Relaxed structures from a DFT study of these cases:
- the reaction HfCl4 → HfCl3* + Cl* at a full inhibitor layer of butanethiol (bound by BuSH + OH* → C4H9S* + H2O; 3.3 per nm²), less one molecule per cell, on amorphous HfO2 with 6.7 OH per nm²
- the reaction [C4H9S]* + HfCl4 → Cl* + [C4H9S]HfCl3 at a full inhibitor layer of butanethiol (bound by BuSH + OH* → C4H9S* + H2O; 3.3 per nm²), less one molecule per cell, on amorphous HfO2 with 6.7 OH per nm²
- HfCl4 adsorbed on a full inhibitor layer of butanethiol (bound by BuSH + OH* → C4H9S* + H2O; 3.3 per nm²), less one molecule per cell, on amorphous HfO2 with 6.7 OH per nm²
- the reaction O-H* + HfCl4 → O-HfCl3* + HCl at a full inhibitor layer of butanethiol (bound by BuSH + OH* → C4H9S* + H2O; 3.3 per nm²), less one molecule per cell, on amorphous HfO2 with 6.7 OH per nm²
- the reaction [C4H9S]* + HfCl4 → Cl* + [C4H9S]HfCl3 at a full inhibitor layer of butanethiol (bound by BuSH + OH* → C4H9S* + H2O; 3.3 per nm²) on amorphous HfO2 with 6.7 OH per nm²
- the reaction HfCl4 → HfCl3* + Cl* at a full inhibitor layer of butanethiol (bound by BuSH + OH* → C4H9S* + H2O; 3.3 per nm²) on amorphous HfO2 with 6.7 OH per nm²
- HfCl4 adsorbed on a full inhibitor layer of butanethiol (bound by BuSH + OH* → C4H9S* + H2O; 3.3 per nm²) on amorphous HfO2 with 6.7 OH per nm²
- the reaction O-H* + HfCl4 → O-HfCl3* + HCl at a full inhibitor layer of butanethiol (bound by BuSH + OH* → C4H9S* + H2O; 3.3 per nm²) on amorphous HfO2 with 6.7 OH per nm²

They can include metastable forms and reference structures, such as a clean host or a free molecule. Learned potentials proposed many of the starting structures, and made any amorphous part.

A slab (C12H38Hf28O60S3), relaxed in r2SCAN+rVV10 with the first 49 atoms held:
141
Lattice="11.0452 0 0 -0.3012 10.8186 0 0 0 30" pbc="T T F"
H 3.936 6.808 6
O 4.147 7.473 6.655
H 0.503 1.544 7.021
H 2.618 3.776 7.005
O 1.034 0.885 7.479
O 1.971 3.436 7.627
H 6.892 8.544 7.691
O 1.544 9.102 7.87
O 9.528 8.735 8.066
Hf 3.057 7.979 8.209
H 4.377 10.627 8.22
O 2.018 6.307 8.3
O 4.565 9.685 8.312
O 6.901 8.257 8.61
Hf -0.088 9.996 8.559
O 10.165 4.413 8.75
Hf 2.333 1.742 8.914
O 4.261 1.958 8.916
Hf 1.026 4.792 8.981
H 6.879 6.044 8.958
O 9.872 0.572 9.287
O 6.962 5.309 9.578
O 7.571 2.533 9.751
Hf 8.725 8.243 9.782
O 1.72 0.124 9.932
Hf 5.617 9.168 10.042
O 1.548 3.061 10.13
Hf 8.717 4.309 10.109
O 3.958 7.954 10.117
Hf 5.618 2.347 10.356
O 9.403 6.454 10.389
O 10.53 9.066 10.431
O 5.564 0.263 10.567
Hf 8.797 1.012 10.78
O 7.66 9.826 10.836
O 0.983 5.385 10.872
O 5.046 4.194 10.951
O 6.887 7.56 10.973
O 9.74 2.813 11.216
Hf 6.206 5.764 11.69
O 1.466 8.172 11.661
Hf 0.733 10.249 11.7
Hf -0.152 6.857 11.828
Hf 0.517 3.438 11.92
O 7.726 4.499 11.956
O 4.279 2.079 12.061
O 6.846 1.814 12.203
Hf 3.387 7.977 12.179
O 5.192 9.052 12.168
O 9.968 0.191 12.261
O 1.006 1.501 12.36
O 4.179 6.15 12.359
O 10.278 5.03 12.607
O 2.802 10.187 12.59
Hf 5.129 0.316 12.683
Hf 7.376 8.715 12.736
Hf 4.023 3.961 12.803
O 9.396 8.12 12.796
O 2.038 4.136 13.186
O 6.823 6.868 13.399
O 6.661 10.448 13.539
Hf 7.384 3.182 13.591
O 5.775 4.387 13.613
O 0.426 9.9 13.711
O 0.394 6.845 13.904
Hf 10.778 1.074 13.995
O 8.84 1.796 14.287
O -0.028 3.143 14.26
O 3.04 8.068 14.264
O 3.784 2.764 14.529
O 4.422 0.149 14.648
Hf 10.275 5.126 14.59
Hf 10.131 8.611 14.739
Hf 2.224 10.084 14.745
O 8.273 4.74 14.824
O 7.894 8.706 14.915
O 6.462 1.921 15.033
O 1.572 1.167 15.066
Hf 1.93 3.323 15.143
Hf 7.877 0.254 15.156
H 4.889 7.509 15.182
Hf 7.498 6.662 15.273
O 3.288 5.206 15.426
Hf 1.889 6.82 15.406
O 9.575 10.535 15.351
O 9.516 6.834 15.601
O 5.478 7.075 15.826
O 0.913 8.595 15.816
O 0.812 5.027 15.851
Hf 4.63 1.711 15.993
H 6.323 3.591 16.571
O 5.381 3.593 16.777
Hf 4.512 5.522 16.937
O 2.879 2.715 16.951
H 8.12 3.887 17.179
O 3.011 7.084 17.156
S 3.07 10.446 17.236
S 6.755 0.477 17.425
H 1.189 0.583 17.445
H 3.078 7.971 17.546
H 5.583 9.066 17.632
H 10.413 3.1 17.733
H 3.017 3.319 17.703
S 7.048 5.972 17.759
H 9.908 5.507 17.945
C 8.033 4.463 18.106
H 0.767 8.925 18.088
C 1.856 0.096 18.159
C 6.258 9.667 18.245
H 7.237 9.181 18.251
H 9.952 10.537 18.523
C 9.424 4.792 18.619
C 10.285 3.538 18.733
O 3.761 4.882 18.664
H 7.474 3.861 18.825
H 1.132 4.599 18.763
C 0.873 9.728 18.82
H 2.155 0.845 18.895
H 9.635 8.136 19.143
H 9.761 2.781 19.327
C 0.601 3.841 19.341
H 4.255 4.412 19.338
C 10.532 10.101 19.345
H 1.228 2.948 19.377
H 9.348 5.286 19.593
H 1.494 9.343 19.638
H 4.798 10.411 19.621
H 4.697 7.918 19.653
C 5.715 9.813 19.654
C 9.789 8.898 19.913
H 10.921 0.065 20.108
H 6.325 7.847 20.29
C 5.416 8.457 20.284
H 8.808 9.177 20.305
H 6.434 10.366 20.27
H 0.496 4.218 20.361
H 10.353 8.433 20.726
C 4.858 8.584 21.694
H 3.935 9.169 21.697
H 4.634 7.607 22.125
H 5.569 9.086 22.354

A slab (C12H38Hf28O60S3), relaxed in r2SCAN+rVV10 with the first 49 atoms held:
141
Lattice="11.0452 0 0 -0.3012 10.8186 0 0 0 30" pbc="T T F"
H 3.936 6.808 6
O 4.147 7.473 6.655
H 0.503 1.544 7.021
H 2.618 3.776 7.005
O 1.034 0.885 7.479
O 1.971 3.436 7.627
H 6.892 8.544 7.691
O 1.544 9.102 7.87
O 9.528 8.735 8.066
Hf 3.057 7.979 8.209
H 4.377 10.627 8.22
O 2.018 6.307 8.3
O 4.565 9.685 8.312
O 6.901 8.257 8.61
Hf -0.088 9.996 8.559
O 10.165 4.413 8.75
Hf 2.333 1.742 8.914
O 4.261 1.958 8.916
Hf 1.026 4.792 8.981
H 6.879 6.044 8.958
O 9.872 0.572 9.287
O 6.962 5.309 9.578
O 7.571 2.533 9.751
Hf 8.725 8.243 9.782
O 1.72 0.124 9.932
Hf 5.617 9.168 10.042
O 1.548 3.061 10.13
Hf 8.717 4.309 10.109
O 3.958 7.954 10.117
Hf 5.618 2.347 10.356
O 9.403 6.454 10.389
O 10.53 9.066 10.431
O 5.564 0.263 10.567
Hf 8.797 1.012 10.78
O 7.66 9.826 10.836
O 0.983 5.385 10.872
O 5.046 4.194 10.951
O 6.887 7.56 10.973
O 9.74 2.813 11.216
Hf 6.206 5.764 11.69
O 1.466 8.172 11.661
Hf 0.733 10.249 11.7
Hf -0.152 6.857 11.828
Hf 0.517 3.438 11.92
O 7.726 4.499 11.956
O 4.279 2.079 12.061
O 6.846 1.814 12.203
Hf 3.387 7.977 12.179
O 5.192 9.052 12.168
O 9.968 0.19 12.262
O 1.005 1.501 12.362
O 4.179 6.151 12.359
O 10.279 5.03 12.611
O 2.801 10.187 12.59
Hf 5.13 0.317 12.682
Hf 7.376 8.715 12.735
Hf 4.023 3.962 12.803
O 9.397 8.119 12.796
O 2.037 4.131 13.184
O 6.822 6.869 13.399
O 6.662 10.448 13.535
Hf 7.382 3.182 13.595
O 5.776 4.388 13.613
O 0.426 9.899 13.711
O 0.395 6.845 13.907
Hf 10.779 1.073 13.995
O 8.84 1.793 14.283
O -0.027 3.142 14.267
O 3.04 8.07 14.265
O 3.787 2.762 14.526
O 4.422 0.146 14.646
Hf 10.277 5.125 14.593
Hf 10.133 8.61 14.738
Hf 2.225 10.085 14.743
O 8.274 4.742 14.827
O 7.895 8.708 14.915
O 6.461 1.914 15.029
O 1.575 1.164 15.066
Hf 1.935 3.32 15.143
Hf 7.882 0.249 15.152
H 4.884 7.532 15.185
Hf 7.495 6.665 15.273
O 3.296 5.214 15.396
Hf 1.891 6.822 15.407
O 9.579 10.534 15.353
O 9.514 6.834 15.602
O 5.468 7.089 15.827
O 0.915 8.598 15.818
O 0.818 5.026 15.858
Hf 4.631 1.706 15.991
H 6.331 3.574 16.671
O 5.374 3.592 16.78
O 2.887 2.707 16.941
Hf 4.518 5.508 16.91
H 8.074 3.884 17.206
O 3.007 7.093 17.166
S 3.092 10.438 17.238
S 6.771 0.516 17.416
H 1.233 0.617 17.463
H 3.12 8.009 17.475
H 3.041 3.301 17.702
H 10.273 2.994 17.818
S 7.035 5.991 17.759
H 9.892 5.459 17.928
H 5.603 9.148 17.867
C 7.991 4.473 18.126
H 0.747 8.963 18.095
C 1.892 0.112 18.171
H 7.3 9.285 18.351
C 6.328 9.782 18.377
H 1.078 4.478 18.582
O 3.683 4.821 18.579
C 9.389 4.782 18.628
H 9.975 10.609 18.571
C 10.215 3.51 18.787
C 0.885 9.759 18.831
H 2.213 0.849 18.91
H 7.42 3.893 18.853
H 3.064 5.334 19.102
H 4.83 7.494 19.22
H 9.618 8.225 19.236
C 0.572 3.815 19.287
H 1.174 2.911 19.388
C 10.567 10.17 19.384
H 9.704 2.817 19.465
H 9.328 5.313 19.584
H 1.504 9.351 19.638
C 5.908 10.077 19.808
H 4.956 10.62 19.79
C 9.814 8.993 19.989
H 10.994 0.141 20.133
C 4.631 7.904 20.211
H 3.684 8.447 20.164
H 0.54 4.312 20.26
H 6.646 10.75 20.258
H 8.854 9.302 20.408
H 6.707 8.256 20.646
C 5.766 8.816 20.66
H 10.391 8.527 20.792
H 4.511 7.055 20.887
H 5.599 9.118 21.698

A slab (C12H38Hf28O60S3), relaxed in r2SCAN+rVV10 with the first 49 atoms held:
141
Lattice="11.0452 0 0 -0.3012 10.8186 0 0 0 30" pbc="T T F"
H 3.936 6.808 6
O 4.147 7.473 6.655
H 0.503 1.544 7.021
H 2.618 3.776 7.005
O 1.034 0.885 7.479
O 1.971 3.436 7.627
H 6.892 8.544 7.691
O 1.544 9.102 7.87
O 9.528 8.735 8.066
Hf 3.057 7.979 8.209
H 4.377 10.627 8.22
O 2.018 6.307 8.3
O 4.565 9.685 8.312
O 6.901 8.257 8.61
Hf -0.088 9.996 8.559
O 10.165 4.413 8.75
Hf 2.333 1.742 8.914
O 4.261 1.958 8.916
Hf 1.026 4.792 8.981
H 6.879 6.044 8.958
O 9.872 0.572 9.287
O 6.962 5.309 9.578
O 7.571 2.533 9.751
Hf 8.725 8.243 9.782
O 1.72 0.124 9.932
Hf 5.617 9.168 10.042
O 1.548 3.061 10.13
Hf 8.717 4.309 10.109
O 3.958 7.954 10.117
Hf 5.618 2.347 10.356
O 9.403 6.454 10.389
O 10.53 9.066 10.431
O 5.564 0.263 10.567
Hf 8.797 1.012 10.78
O 7.66 9.826 10.836
O 0.983 5.385 10.872
O 5.046 4.194 10.951
O 6.887 7.56 10.973
O 9.74 2.813 11.216
Hf 6.206 5.764 11.69
O 1.466 8.172 11.661
Hf 0.733 10.249 11.7
Hf -0.152 6.857 11.828
Hf 0.517 3.438 11.92
O 7.726 4.499 11.956
O 4.279 2.079 12.061
O 6.846 1.814 12.203
Hf 3.387 7.977 12.179
O 5.192 9.052 12.168
O 9.97 0.193 12.261
O 1.005 1.501 12.361
O 4.181 6.153 12.359
O 10.281 5.03 12.617
O 2.803 10.187 12.592
Hf 5.136 0.318 12.682
Hf 7.38 8.715 12.737
Hf 4.024 3.961 12.804
O 9.399 8.123 12.795
O 2.038 4.122 13.185
O 6.842 6.865 13.395
O 6.666 10.451 13.538
Hf 7.386 3.187 13.59
O 5.778 4.39 13.607
O 0.425 9.899 13.711
O 0.389 6.847 13.91
Hf 10.784 1.073 13.997
O 8.844 1.794 14.278
O -0.024 3.142 14.275
O 3.034 8.064 14.259
O 3.797 2.77 14.533
O 4.427 0.162 14.643
Hf 10.273 5.125 14.602
Hf 10.128 8.607 14.741
Hf 2.23 10.09 14.737
O 8.264 4.747 14.823
O 7.892 8.7 14.916
O 6.466 1.926 15.024
O 1.579 1.16 15.07
Hf 1.938 3.322 15.149
H 4.858 7.413 15.053
Hf 7.883 0.259 15.153
Hf 7.485 6.655 15.277
O 3.278 5.21 15.39
Hf 1.883 6.828 15.409
O 9.575 10.533 15.352
O 9.509 6.831 15.612
O 5.434 7.023 15.736
O 0.91 8.602 15.819
O 0.819 5.033 15.858
Hf 4.651 1.716 15.995
H 6.367 3.623 16.652
O 5.415 3.614 16.811
O 2.914 2.689 16.941
Hf 4.486 5.504 16.917
H 8.645 3.826 17.206
O 3.012 7.102 17.172
S 3.141 10.388 17.21
S 6.796 0.551 17.433
H 3.167 8.033 17.422
H 1.244 0.445 17.493
H 10.699 2.274 17.49
H 3.039 3.283 17.71
H 5.681 9.131 17.742
S 6.87 6.229 17.82
H 9.619 5.139 17.858
C 8.929 4.332 18.138
H 0.925 8.782 18.106
H 0.552 3.635 18.177
C 1.644 10.794 18.184
C 6.319 9.786 18.338
C 10.917 2.815 18.419
H 7.309 9.329 18.4
O 3.579 4.797 18.553
H 10.073 10.35 18.599
C 7.7 4.925 18.799
C 1.015 9.578 18.847
H 2.241 0.728 18.917
H 6.954 4.155 19.009
H 2.93 5.309 19.04
H 0.394 2.124 19.079
C 9.64 3.342 19.052
H 9.809 7.921 19.09
H 8.963 2.512 19.283
C 10.669 9.888 19.396
H 1.665 9.206 19.649
H 4.804 10.588 19.62
H 7.971 5.397 19.746
C 5.724 10.002 19.718
H 4.728 8.1 19.778
C 9.957 8.639 19.904
H 9.876 3.834 20.002
H 10.737 10.633 20.198
H 8.976 8.876 20.321
H 6.414 10.596 20.328
C 5.408 8.682 20.413
H 6.322 8.083 20.499
H 10.54 8.142 20.684
H 3.849 9.451 21.707
C 4.783 8.888 21.786
H 4.56 7.937 22.273
H 5.452 9.452 22.441

A slab (C12H38Hf28O60S3), relaxed in r2SCAN+rVV10 with the first 49 atoms held:
141
Lattice="11.0452 0 0 -0.3012 10.8186 0 0 0 30" pbc="T T F"
H 3.936 6.808 6
O 4.147 7.473 6.655
H 0.503 1.544 7.021
H 2.618 3.776 7.005
O 1.034 0.885 7.479
O 1.971 3.436 7.627
H 6.892 8.544 7.691
O 1.544 9.102 7.87
O 9.528 8.735 8.066
Hf 3.057 7.979 8.209
H 4.377 10.627 8.22
O 2.018 6.307 8.3
O 4.565 9.685 8.312
O 6.901 8.257 8.61
Hf -0.088 9.996 8.559
O 10.165 4.413 8.75
Hf 2.333 1.742 8.914
O 4.261 1.958 8.916
Hf 1.026 4.792 8.981
H 6.879 6.044 8.958
O 9.872 0.572 9.287
O 6.962 5.309 9.578
O 7.571 2.533 9.751
Hf 8.725 8.243 9.782
O 1.72 0.124 9.932
Hf 5.617 9.168 10.042
O 1.548 3.061 10.13
Hf 8.717 4.309 10.109
O 3.958 7.954 10.117
Hf 5.618 2.347 10.356
O 9.403 6.454 10.389
O 10.53 9.066 10.431
O 5.564 0.263 10.567
Hf 8.797 1.012 10.78
O 7.66 9.826 10.836
O 0.983 5.385 10.872
O 5.046 4.194 10.951
O 6.887 7.56 10.973
O 9.74 2.813 11.216
Hf 6.206 5.764 11.69
O 1.466 8.172 11.661
Hf 0.733 10.249 11.7
Hf -0.152 6.857 11.828
Hf 0.517 3.438 11.92
O 7.726 4.499 11.956
O 4.279 2.079 12.061
O 6.846 1.814 12.203
Hf 3.387 7.977 12.179
O 5.192 9.052 12.168
O 9.976 0.192 12.257
O 1.014 1.502 12.364
O 4.181 6.151 12.362
O 10.278 5.031 12.609
O 2.804 10.186 12.597
Hf 5.137 0.316 12.682
Hf 7.377 8.712 12.738
Hf 4.028 3.961 12.8
O 9.396 8.123 12.795
O 2.043 4.133 13.184
O 6.832 6.866 13.398
O 6.665 10.45 13.534
Hf 7.389 3.186 13.588
O 5.78 4.384 13.601
O 0.429 9.901 13.711
O 0.38 6.85 13.911
Hf 10.787 1.074 13.996
O 8.848 1.793 14.282
O -0.024 3.147 14.252
O 3.025 8.06 14.258
O 4.424 0.164 14.648
O 3.799 2.792 14.551
Hf 10.257 5.133 14.595
Hf 10.13 8.603 14.741
Hf 2.228 10.082 14.741
O 8.254 4.745 14.828
O 7.886 8.705 14.918
O 6.469 1.921 15.017
Hf 7.893 0.247 15.149
O 1.564 1.165 15.086
Hf 1.926 3.346 15.137
H 4.843 7.324 15.065
Hf 7.474 6.653 15.285
O 3.24 5.192 15.449
Hf 1.884 6.814 15.415
O 9.581 10.531 15.354
O 9.502 6.834 15.613
O 5.426 6.955 15.751
O 0.911 8.607 15.819
O 0.781 5.026 15.857
Hf 4.67 1.725 15.982
H 6.379 3.651 16.68
O 5.428 3.61 16.837
O 2.955 2.767 16.939
Hf 4.458 5.485 17.012
H 8.546 3.797 17.237
O 2.994 7.091 17.156
S 3.153 10.419 17.228
S 6.825 0.576 17.422
H 1.224 0.403 17.525
H 10.519 2.151 17.47
H 3.112 7.972 17.541
H 2.48 2.366 17.672
H 9.629 5.073 17.782
S 6.881 6.261 17.824
H 0.493 3.466 18.099
C 8.909 4.323 18.13
H 1.048 8.716 18.067
H 5.591 9.313 18.161
H 7.357 9.283 18.194
C 1.641 10.76 18.206
C 10.814 2.694 18.376
C 6.479 9.877 18.451
H 10.076 10.151 18.454
C 7.758 5.015 18.832
O 3.839 5.113 18.841
H 9.975 7.691 18.828
C 1.044 9.501 18.822
H 2.205 0.665 18.986
H 0.256 1.98 19.04
C 9.605 3.327 19.046
H 7.01 4.288 19.158
H 8.893 2.549 19.342
C 10.644 9.7 19.278
H 4.11 4.355 19.361
H 8.12 5.542 19.718
C 9.995 8.38 19.679
H 1.665 9.155 19.656
H 5.435 1.069 19.816
C 6.459 10.202 19.935
H 9.922 3.836 19.963
H 8.967 8.52 20.019
H 4.329 10.368 20.143
H 10.597 10.412 20.111
H 7.358 10.774 20.195
C 5.519 0.14 20.391
H 10.553 7.895 20.484
H 6.522 9.252 20.481
C 5.547 0.453 21.88
H 6.418 1.061 22.135
H 4.656 1 22.194
H 5.299 10.356 22.473

A slab (C12Cl4H38Hf29O60S3), relaxed in r2SCAN+rVV10 with the first 49 atoms held:
146
Lattice="11.0452 0 0 -0.3012 10.8186 0 0 0 30" pbc="T T F"
H 3.936 6.808 6
O 4.147 7.473 6.655
H 0.503 1.544 7.021
H 2.618 3.776 7.005
O 1.034 0.885 7.479
O 1.971 3.436 7.627
H 6.892 8.544 7.691
O 1.544 9.102 7.87
O 9.528 8.735 8.066
Hf 3.057 7.979 8.209
H 4.377 10.627 8.22
O 2.018 6.307 8.3
O 4.565 9.685 8.312
O 6.901 8.257 8.61
Hf -0.088 9.996 8.559
O 10.165 4.413 8.75
Hf 2.333 1.742 8.914
O 4.261 1.958 8.916
Hf 1.026 4.792 8.981
H 6.879 6.044 8.958
O 9.872 0.572 9.287
O 6.962 5.309 9.578
O 7.571 2.533 9.751
Hf 8.725 8.243 9.782
O 1.72 0.124 9.932
Hf 5.617 9.168 10.042
O 1.548 3.061 10.13
Hf 8.717 4.309 10.109
O 3.958 7.954 10.117
Hf 5.618 2.347 10.356
O 9.403 6.454 10.389
O 10.53 9.066 10.431
O 5.564 0.263 10.567
Hf 8.797 1.012 10.78
O 7.66 9.826 10.836
O 0.983 5.385 10.872
O 5.046 4.194 10.951
O 6.887 7.56 10.973
O 9.74 2.813 11.216
Hf 6.206 5.764 11.69
O 1.466 8.172 11.661
Hf 0.733 10.249 11.7
Hf -0.152 6.857 11.828
Hf 0.517 3.438 11.92
O 7.726 4.499 11.956
O 4.279 2.079 12.061
O 6.846 1.814 12.203
Hf 3.387 7.977 12.179
O 5.192 9.052 12.168
O 9.967 0.19 12.258
O 1.01 1.497 12.356
O 4.189 6.158 12.37
O 10.279 5.044 12.61
O 2.802 10.178 12.596
Hf 5.152 0.322 12.688
Hf 7.383 8.71 12.734
Hf 4.031 3.959 12.797
O 9.405 8.123 12.799
O 2.048 4.118 13.17
O 6.848 6.864 13.395
O 6.674 10.441 13.532
Hf 7.386 3.18 13.593
O 5.782 4.39 13.604
O 0.422 9.905 13.711
O 0.399 6.853 13.93
Hf 10.772 1.073 13.988
O -0.037 3.144 14.217
O 8.84 1.786 14.293
O 2.993 8.056 14.286
O 4.413 0.17 14.637
O 3.811 2.816 14.555
Hf 10.256 5.124 14.592
Hf 10.124 8.614 14.747
Hf 2.222 10.094 14.737
O 8.256 4.74 14.833
H 4.828 7.19 14.937
O 7.891 8.704 14.921
O 6.452 1.878 14.965
O 1.559 1.188 15.072
Hf 1.919 3.322 15.108
Hf 7.893 0.229 15.161
Hf 7.486 6.649 15.285
O 3.236 5.285 15.396
O 9.582 10.533 15.355
Hf 1.822 6.852 15.463
O 9.511 6.83 15.6
O 5.398 6.896 15.669
O 0.806 5 15.815
O 0.905 8.648 15.835
Hf 4.686 1.711 15.987
O 5.532 3.609 16.774
H 6.495 3.578 16.789
O 3.018 2.869 16.896
Hf 4.525 5.378 16.866
S 3.128 10.48 17.215
O 3.066 7.175 17.308
S 6.808 0.683 17.395
H 8.31 3.599 17.45
H 3.336 8.119 17.352
H 1.333 0.755 17.53
H 9.41 4.972 17.553
H 10.477 2.147 17.668
H 2.708 2.685 17.789
S 6.818 6.322 17.81
H 0.373 3.638 17.897
C 8.777 4.307 18.148
H 0.543 9.218 18.103
C 1.985 0.204 18.209
C 10.825 2.875 18.411
Cl 0.331 6.531 18.467
H 6.934 9.454 18.61
O 3.669 5.046 18.669
C 6.406 10.382 18.838
C 7.736 5.14 18.869
C 0.935 9.885 18.87
H 2.383 0.886 18.964
H 5.346 10.149 18.952
H 0.426 2.352 19.116
C 9.656 3.535 19.124
H 10.437 0.131 19.17
H 4.035 3.725 19.394
H 6.99 4.513 19.364
Hf 2.53 6.41 19.392
H 1.637 9.309 19.482
H 9.056 2.784 19.65
H 8.219 5.752 19.634
H 9.625 8.585 19.746
C -0.194 10.376 19.77
Cl 4.327 2.512 19.917
H 10.042 4.225 19.88
H 8.344 0.372 19.974
C 7.26 0.255 20.074
H 6.84 1.263 20.136
Cl 3.872 8.101 20.315
H 0.511 0.251 20.517
C 10.133 9.228 20.468
H -0.206 8.603 21.021
H 9.392 9.594 21.178
Cl 1.861 5.27 21.329
H 7.016 9.296 21.296
C 6.632 10.32 21.358
H 5.546 10.231 21.451
H 8.582 0.312 22.518
C 7.496 0.207 22.583
H 7.076 1.211 22.677
H 6.967 10.481 23.499

A slab (C12Cl3H37Hf29O60S3), relaxed in r2SCAN+rVV10 with the first 49 atoms held:
144
Lattice="11.0452 0 0 -0.3012 10.8186 0 0 0 30" pbc="T T F"
H 3.936 6.808 6
O 4.147 7.473 6.655
H 0.503 1.544 7.021
H 2.618 3.776 7.005
O 1.034 0.885 7.479
O 1.971 3.436 7.627
H 6.892 8.544 7.691
O 1.544 9.102 7.87
O 9.528 8.735 8.066
Hf 3.057 7.979 8.209
H 4.377 10.627 8.22
O 2.018 6.307 8.3
O 4.565 9.685 8.312
O 6.901 8.257 8.61
Hf -0.088 9.996 8.559
O 10.165 4.413 8.75
Hf 2.333 1.742 8.914
O 4.261 1.958 8.916
Hf 1.026 4.792 8.981
H 6.879 6.044 8.958
O 9.872 0.572 9.287
O 6.962 5.309 9.578
O 7.571 2.533 9.751
Hf 8.725 8.243 9.782
O 1.72 0.124 9.932
Hf 5.617 9.168 10.042
O 1.548 3.061 10.13
Hf 8.717 4.309 10.109
O 3.958 7.954 10.117
Hf 5.618 2.347 10.356
O 9.403 6.454 10.389
O 10.53 9.066 10.431
O 5.564 0.263 10.567
Hf 8.797 1.012 10.78
O 7.66 9.826 10.836
O 0.983 5.385 10.872
O 5.046 4.194 10.951
O 6.887 7.56 10.973
O 9.74 2.813 11.216
Hf 6.206 5.764 11.69
O 1.466 8.172 11.661
Hf 0.733 10.249 11.7
Hf -0.152 6.857 11.828
Hf 0.517 3.438 11.92
O 7.726 4.499 11.956
O 4.279 2.079 12.061
O 6.846 1.814 12.203
Hf 3.387 7.977 12.179
O 5.192 9.052 12.168
O 9.976 0.192 12.256
O 1.012 1.502 12.363
O 4.184 6.154 12.371
O 10.279 5.033 12.612
O 2.806 10.187 12.595
Hf 5.134 0.315 12.684
Hf 7.377 8.71 12.738
Hf 4.03 3.96 12.805
O 9.397 8.122 12.797
O 2.043 4.124 13.181
O 6.836 6.863 13.398
O 6.665 10.446 13.535
Hf 7.392 3.182 13.586
O 5.783 4.384 13.605
O 0.431 9.905 13.715
O 0.384 6.85 13.909
Hf 10.782 1.074 13.995
O 8.846 1.792 14.283
O -0.027 3.148 14.252
O 3.031 8.067 14.262
O 3.799 2.785 14.55
Hf 10.264 5.13 14.597
O 4.424 0.164 14.652
Hf 10.128 8.607 14.742
Hf 2.23 10.087 14.747
O 8.26 4.741 14.83
O 7.886 8.699 14.918
O 6.469 1.911 15.007
H 4.836 7.287 15.028
O 1.564 1.179 15.079
Hf 1.926 3.336 15.128
Hf 7.885 0.245 15.152
Hf 7.485 6.647 15.284
O 9.577 10.531 15.35
O 3.263 5.213 15.395
Hf 1.878 6.825 15.408
O 9.508 6.832 15.607
O 5.415 6.931 15.726
O 0.801 5.028 15.848
O 0.912 8.605 15.82
Hf 4.674 1.723 15.993
H 6.417 3.649 16.61
O 5.469 3.616 16.785
O 2.989 2.842 16.938
Hf 4.475 5.462 16.941
O 2.986 7.046 17.169
S 3.085 10.451 17.237
H 8.829 3.951 17.279
H 1.126 0.407 17.421
S 6.785 0.539 17.42
H 3.063 7.909 17.602
H 10.959 2.519 17.672
H 2.585 2.523 17.751
S 6.877 6.248 17.81
H 5.591 9.158 17.772
H 9.688 5.341 17.935
H 0.926 8.76 18.132
C 1.531 10.815 18.145
C 9.05 4.493 18.208
H 0.713 3.955 18.339
H 7.234 9.3 18.407
C 6.262 9.795 18.351
H 9.968 10.229 18.442
C 0.076 3.101 18.588
C 7.758 5.004 18.82
O 3.947 5.06 18.845
C 0.937 9.596 18.834
H 2.066 0.767 18.883
H 7.061 4.183 19.005
H 9.828 7.824 19.095
C 9.797 3.574 19.167
H 0.607 2.462 19.296
C 10.548 9.858 19.297
H 9.168 2.712 19.413
H 4.833 10.745 19.63
H 1.56 9.303 19.687
C 5.691 10.072 19.73
H 7.956 5.491 19.777
H 4.492 8.294 19.815
C 9.887 8.605 19.859
H 10.536 10.658 20.047
H 9.984 4.109 20.104
H 8.872 8.807 20.207
H 6.434 10.601 20.337
C 5.244 8.799 20.439
H 6.085 8.1 20.522
Hf 3.586 4.625 20.601
Cl 3.373 2.291 20.656
H 10.455 8.201 20.7
Cl 1.594 5.693 21.193
H 3.815 9.78 21.743
C 4.665 9.098 21.816
Cl 5.396 5.318 21.898
H 4.327 8.19 22.317
H 5.411 9.574 22.459
